Relaxed surfaces of InAsGe2 (I-42d)

Miller indices refer to the conventional cell with roughly a = 5.9 Å, c = 11.7 Å. A slab's termination, or an adsorbate's site, needn't be the most stable one. Unless it was free, the lattice is the bulk crystal's, which may come from another functional.

A (001) slab (12 As, 24 Ge and 12 In atoms), relaxed in r2SCAN+rVV10 with the first 24 atoms held:
48
Lattice="8.4124 0 0 0 8.4124 0 0 0 30.3285" pbc="T T F"
In 2.103 2.103 11.53
As 6.309 2.103 11.53
As 2.103 6.309 11.53
In 6.309 6.309 11.53
Ge 8.326 2.017 12.984
Ge 4.292 2.189 12.984
Ge 4.12 6.223 12.984
Ge 0.086 6.395 12.984
As 0 0 14.437
In 4.206 0 14.437
In 0 4.206 14.437
As 4.206 4.206 14.437
Ge 2.017 0.086 15.891
Ge 2.189 4.12 15.891
Ge 6.223 4.292 15.891
Ge 6.395 8.326 15.891
As 2.103 2.103 17.344
In 6.309 2.103 17.344
In 2.103 6.309 17.344
As 6.309 6.309 17.344
Ge 4.12 2.017 18.798
Ge 0.086 2.189 18.798
Ge 8.326 6.223 18.798
Ge 4.292 6.395 18.798
Ge 3.465 1.955 7.063
Ge 7.679 6.162 7.061
Ge 1.143 2.025 7.88
Ge 5.355 6.23 7.878
As 4.26 0.006 8.585
In 4.214 3.985 8.555
As 0.055 4.214 8.588
In 0.006 8.19 8.561
Ge 6.258 0.122 10.058
Ge 6.457 4.099 10.059
Ge 2.056 4.328 10.057
Ge 2.252 8.304 10.06
In 4.206 4.206 20.148
As 4.206 0 20.19
In 0.002 0 20.313
As 0.002 4.206 20.389
Ge 6.167 0.198 21.756
Ge 6.277 3.983 21.775
Ge 2.138 4.43 21.777
Ge 2.248 8.215 21.758
In 3.137 2.146 22.73
In 5.278 6.266 22.73
As 5.818 2.082 23.272
As 2.598 6.331 23.274

A (001) slab (12 As, 24 Ge and 12 In atoms), relaxed in r2SCAN+rVV10:
48
Lattice="5.9484 0 0 0 11.8969 0 0 0 31.782" pbc="T T F"
Ge 5.611 7.512 6.867
Ge 1.162 5.688 8.002
In 3.691 6.32 8.312
As 5.928 3.464 8.467
As 0.338 9.169 8.742
In 2.238 11.284 8.954
Ge 1.191 1.739 9.848
Ge 4.518 10.265 10.019
Ge 4.473 4.513 10.103
Ge 1.321 7.285 10.054
As 5.782 0.104 11.368
In 2.89 2.945 11.482
As 5.846 5.929 11.613
In 2.987 8.717 11.561
Ge 1.368 10.515 12.771
Ge 4.381 1.376 12.958
Ge 1.419 4.556 12.977
Ge 4.478 7.285 13.136
As 2.893 11.841 14.324
In 5.878 2.955 14.43
In 5.936 8.993 14.45
As 2.892 5.931 14.457
Ge 1.548 1.424 15.822
Ge 4.266 4.445 15.866
Ge 1.548 7.466 15.91
Ge 4.23 10.394 15.866
As 2.892 2.96 17.275
In 5.878 5.935 17.302
In 5.936 11.795 17.283
As 2.893 8.946 17.408
Ge 4.478 1.606 18.596
Ge 1.419 4.335 18.756
Ge 4.381 7.515 18.774
Ge 1.368 10.273 18.961
As 5.846 2.962 20.119
In 2.987 0.173 20.171
In 2.89 5.945 20.25
As 5.782 8.786 20.364
Ge 4.473 4.378 21.629
Ge 1.321 1.606 21.678
Ge 4.518 10.523 21.714
Ge 1.191 7.151 21.884
In 2.238 9.503 22.778
As 0.338 11.619 22.99
As 5.928 5.427 23.265
In 3.691 2.571 23.42
Ge 1.162 3.202 23.73
Ge 5.611 1.379 24.865

A (112) slab (6 As, 12 Ge and 6 In atoms), relaxed in r2SCAN+rVV10 with the first 8 atoms held:
24
Lattice="7.176 0 0 0 8.4124 0 0 0 22.0773" pbc="T T F"
Ge 7.171 4.12 10.578
Ge 3.583 6.395 10.578
Ge 7.071 0.086 10.717
Ge 3.483 2.017 10.717
As 4.711 0 11.499
As 1.123 2.103 11.499
In 4.711 4.206 11.499
In 1.123 6.309 11.499
Ge 2.574 4.595 6.94
Ge 6.162 5.921 6.94
Ge 2.902 0.117 7.888
Ge 6.49 1.986 7.888
In 3.924 2.547 8.033
In 0.336 7.969 8.033
As 0.383 4.171 8.167
As 3.971 6.344 8.167
Ge 1.164 2.276 14.008
Ge 4.752 8.239 14.008
Ge 4.4 4.455 14.145
Ge 0.812 6.06 14.145
In 5.743 2.251 14.42
In 2.155 8.264 14.42
As 2.146 4.229 15.138
As 5.734 6.286 15.138

A (116) slab (12 As, 24 Ge and 12 In atoms), relaxed in r2SCAN+rVV10 with the first 16 atoms held:
48
Lattice="8.4124 0 0 0 13.8935 0 0 0 23.6167" pbc="T T F"
In 0 6.253 10.69
As 4.206 6.253 10.69
In 2.103 13.2 10.69
As 6.309 13.2 10.69
Ge 2.017 1.903 11.094
Ge 0.086 8.849 11.094
Ge 6.395 1.747 11.166
Ge 4.12 8.693 11.166
As 0 2.433 12.45
In 4.206 2.433 12.45
As 2.103 9.38 12.45
In 6.309 9.38 12.45
Ge 8.326 4.873 12.926
Ge 4.292 5.029 12.855
Ge 2.189 11.82 12.926
Ge 6.223 11.976 12.855
As 4.807 0.095 7.079
Ge 0.228 2.888 7.094
As 5.708 7.042 7.079
Ge 1.875 9.834 7.094
In 7.515 0.47 7.589
In 3 7.416 7.589
Ge 4.405 2.148 8.284
Ge 6.11 9.095 8.284
As 2.087 2.969 8.85
As 0.016 9.916 8.85
In 6.702 3.371 8.962
In 3.814 10.317 8.962
Ge 2.206 5.484 9.315
Ge 6.192 6.047 9.257
Ge 8.31 12.431 9.315
Ge 4.323 12.994 9.257
As 6.278 5.49 14.225
In 2.035 5.71 14.218
As 4.237 12.437 14.225
In 0.068 12.657 14.218
Ge 4.223 0.979 14.681
Ge 0.369 1.332 14.694
Ge 6.292 7.925 14.681
Ge 1.734 8.279 14.694
In 6.435 2.065 15.613
In 4.081 9.011 15.613
Ge 3.246 3.938 15.714
Ge 7.269 10.885 15.714
As 2.352 1.692 16.142
As 8.164 8.639 16.142
Ge 5.561 4.406 16.417
Ge 4.954 11.353 16.417

A (101) slab (12 As, 24 Ge and 12 In atoms), relaxed in r2SCAN+rVV10 with the first 22 atoms held:
48
Lattice="7.176 0 0 -2.2451 10.8269 0 0 0 30.2272" pbc="T T F"
In 4.711 1.123 11.804
In 0 6.536 11.804
Ge 3.583 3.404 12.466
Ge -1.127 8.817 12.466
In 1.123 2.757 13.128
In 3.588 8.17 13.128
Ge -0.105 4.95 13.898
Ge 2.36 10.364 13.898
As 4.711 4.391 14.452
As 0 9.804 14.452
Ge 1.017 1.037 15.114
Ge 3.483 6.451 15.114
As 5.833 0.612 15.776
As 1.123 6.025 15.776
Ge 4.706 2.759 16.329
Ge -0.005 8.173 16.329
In 2.245 2.246 17.099
In 4.711 7.659 17.099
Ge 1.118 4.527 17.761
Ge 3.583 9.94 17.761
In 5.833 3.88 18.423
In 1.123 9.293 18.423
Ge 1.714 6.771 7.403
In -0.811 7.295 8.255
Ge 4.804 9.522 8.34
In 3.951 2.251 8.446
Ge 2.046 4.389 8.521
As -0.413 3.1 8.984
As 2.545 8.506 9.096
Ge 1.257 10.654 9.743
Ge 5.875 5.23 9.849
As -1.154 10.335 10.433
As 3.504 4.977 10.556
Ge -0.001 1.703 11
Ge 2.447 7.115 11.104
Ge 4.602 6.064 19.071
Ge 2.201 0.738 19.256
As 2.29 5.511 19.672
As 6.999 0.074 19.792
Ge 5.652 2.112 20.431
Ge 1.019 7.497 20.505
As 5.722 6.949 21.04
As 3.344 1.623 21.289
Ge 2.661 4.032 21.67
Ge 5.22 9.387 21.827
In -0.217 3.836 22.085
In 3.054 7.814 22.288
Ge 4.645 5.451 22.881

A (114) slab (10 As, 20 Ge and 10 In atoms), relaxed in r2SCAN+rVV10 with the first 16 atoms held:
40
Lattice="8.4124 0 0 4.2062 10.226 0 0 0 25.1991" pbc="T T F"
As 4.206 6.611 10.806
In 8.412 6.611 10.806
Ge 8.498 9.238 10.757
Ge 4.12 9.097 10.855
Ge 2.017 2.395 11.953
In 6.309 9.994 12.002
As 10.515 9.994 12.002
Ge 6.395 2.254 12.051
Ge 4.292 5.778 13.149
In 4.206 3.151 13.197
As 8.412 3.151 13.197
Ge 8.326 5.637 13.246
Ge 10.43 9.161 14.344
As 6.309 6.534 14.393
In 10.515 6.534 14.393
Ge 6.395 9.02 14.442
Ge 10.16 9.574 6.765
As 5.649 7.007 7.299
In 11.364 7.353 7.648
Ge 8.766 2.964 7.912
Ge 3.947 2.379 8.098
Ge 5.966 9.237 8.172
In 7.864 0.416 8.394
As 8.336 10.093 8.461
Ge 6.208 5.937 9.427
In 6.334 3.113 9.468
Ge 10.605 5.698 9.642
As 2.132 3.222 9.658
Ge 3.942 2.124 15.643
Ge 8.526 2.386 15.59
As 8.434 9.873 15.631
In 4.267 10.003 15.588
In 6.152 3.258 16.377
Ge 10.535 5.317 16.775
Ge 5.943 5.85 16.802
As 2.047 2.872 17.019
Ge 11.419 8.583 17.364
In 8.367 6.63 17.502
Ge 9.097 9.117 17.967
As 3.91 6.428 18.098

A (114) slab (10 As, 20 Ge and 10 In atoms), relaxed in r2SCAN+rVV10 with the first 16 atoms held:
40
Lattice="8.4124 0 0 4.2062 10.226 0 0 0 25.1991" pbc="T T F"
As 4.206 6.611 10.806
In 8.412 6.611 10.806
Ge 8.498 9.238 10.757
Ge 4.12 9.097 10.855
Ge 2.017 2.395 11.953
In 6.309 9.994 12.002
As 10.515 9.994 12.002
Ge 6.395 2.254 12.051
Ge 4.292 5.778 13.149
In 4.206 3.151 13.197
As 8.412 3.151 13.197
Ge 8.326 5.637 13.246
Ge 10.43 9.161 14.344
As 6.309 6.534 14.393
In 10.515 6.534 14.393
Ge 6.395 9.02 14.442
Ge 10.183 9.556 6.768
As 5.653 6.992 7.286
In 11.369 7.332 7.655
Ge 8.675 3.002 7.977
Ge 3.976 2.372 8.124
Ge 5.985 9.225 8.138
In 7.886 0.414 8.399
As 8.358 10.081 8.458
Ge 6.211 5.954 9.431
In 6.304 3.125 9.482
As 2.118 3.191 9.637
Ge 10.605 5.674 9.644
Ge 3.942 2.125 15.642
Ge 8.531 2.391 15.592
As 8.43 9.877 15.628
In 4.267 10.01 15.583
In 6.154 3.256 16.385
Ge 10.541 5.333 16.786
Ge 5.946 5.848 16.803
As 2.052 2.885 17.015
Ge 11.424 8.591 17.365
In 8.368 6.648 17.509
Ge 9.104 9.136 17.971
As 3.917 6.437 18.103

A (100) slab (8 As, 16 Ge and 8 In atoms), relaxed in r2SCAN+rVV10:
32
Lattice="5.9484 0 0 0 11.628 0 0 0 26.4797" pbc="T T F"
Ge 5.897 1.614 8.044
Ge 1.459 3.627 8.105
As 2.479 9.069 8.577
As 0.219 5.678 8.74
In 0.441 10.79 8.881
In 3.747 2.768 9.033
Ge 1.5 7.336 10.063
Ge 4.114 10.02 10.13
Ge 1.38 1.81 10.251
Ge 4.775 4.682 10.466
As 3.011 0.151 11.517
In 5.833 8.645 11.686
In 2.924 6.007 11.823
As 0.072 3.168 11.923
Ge 4.473 1.554 12.989
Ge 1.497 10.342 12.982
Ge 1.477 4.528 13.497
Ge 4.449 7.368 13.491
As 2.903 8.982 14.557
In 0.05 0.193 14.657
In 3.089 2.831 14.793
As 5.911 5.965 14.963
Ge 4.148 10.496 16.014
Ge 1.594 7.624 16.229
Ge 1.474 1.522 16.417
Ge 4.809 4.206 16.35
In 5.175 8.582 17.447
In 2.533 4.976 17.598
As 2.755 11.492 17.739
As 0.495 3.255 17.903
Ge 3.025 7.428 18.436
Ge 1.515 9.441 18.374

A (111) slab (24 As, 48 Ge and 24 In atoms), relaxed in r2SCAN+rVV10 with the first 36 atoms held:
96
Lattice="8.4124 0 0 0 24.7307 0 0 0 26.2061" pbc="T T F"
In 0 10.935 11.125
As 4.206 10.935 11.125
As 0 23.3 11.125
In 4.206 23.3 11.125
Ge 0.086 6.148 11.539
Ge 4.292 18.513 11.539
Ge 4.12 6.09 11.701
Ge 8.326 18.455 11.701
As 2.103 7.486 12.114
In 6.309 7.486 12.114
In 2.103 19.851 12.114
As 6.309 19.851 12.114
Ge 6.223 2.699 12.528
Ge 2.017 15.064 12.528
Ge 2.189 2.64 12.689
Ge 6.395 15.006 12.689
In 0 4.037 13.103
As 4.206 4.037 13.103
As 0 16.402 13.103
In 4.206 16.402 13.103
Ge 4.292 11.615 13.517
Ge 0.086 23.981 13.517
Ge 8.326 11.557 13.678
Ge 4.12 23.922 13.678
As 2.103 0.587 14.092
In 6.309 0.587 14.092
In 2.103 12.953 14.092
As 6.309 12.953 14.092
Ge 2.017 8.166 14.506
Ge 6.223 20.532 14.506
Ge 6.395 8.108 14.667
Ge 2.189 20.473 14.667
As 0 9.504 15.081
In 4.206 9.504 15.081
In 0 21.869 15.081
As 4.206 21.869 15.081
Ge 2.74 20.085 7.037
As 5.234 24.24 7.243
Ge 0.218 7.489 7.404
In 4.898 21.612 7.78
In 7.791 24.047 7.88
As 7.181 9.504 8.011
As 1.062 21.741 8.128
In 2.571 8.518 8.238
Ge 7.437 3.821 8.309
Ge 5.208 8.194 8.343
Ge 1.252 16.463 8.517
Ge 7.308 20.573 8.453
As 2.975 18.101 8.629
In 5.402 5.558 8.658
As 0.636 5.67 9.224
In 7.568 18.03 9.174
Ge 4.73 0.569 9.439
Ge 3.269 12.69 9.382
Ge 3.005 4.817 9.537
Ge 5.059 17.224 9.543
In 5.185 14.552 9.831
Ge 0.274 0.793 9.876
As 6.61 2.134 10.121
In 2.666 2.172 10.093
As 1.476 14.502 10.195
Ge 6.139 9.489 10.373
Ge 1.942 21.975 10.435
Ge 7.588 13.555 10.488
Ge 6.435 21.771 10.564
Ge 2.222 9.54 10.659
Ge 4.301 4.741 15.469
Ge 0.025 17.243 15.484
Ge 0.06 4.439 15.742
Ge 4.102 16.825 15.714
As 6.417 5.89 15.925
As 2.15 18.401 16.061
In 6.168 18.466 16.109
In 2.081 6.113 16.188
Ge 1.975 1.245 16.529
Ge 6.083 13.683 16.533
In 4.381 2.375 16.622
Ge 6.581 1.008 16.712
Ge 2.242 13.549 16.654
In 0.036 14.911 16.656
As 4.139 14.974 17.35
As 0.036 2.52 17.359
Ge 6.019 7.869 17.363
In 6.219 11.203 17.496
Ge 4.436 22.356 17.541
Ge 3.519 7.962 17.606
Ge 0.115 9.8 17.63
In 2.081 23.577 17.648
Ge 8.187 22.405 17.673
Ge 3.713 10.336 17.852
As 1.769 11.686 18.17
As 6.291 23.831 18.3
In 4.382 19.759 18.431
Ge 1.766 18.547 18.568
Ge 6.839 18.338 18.786
As 8.344 20.234 18.774
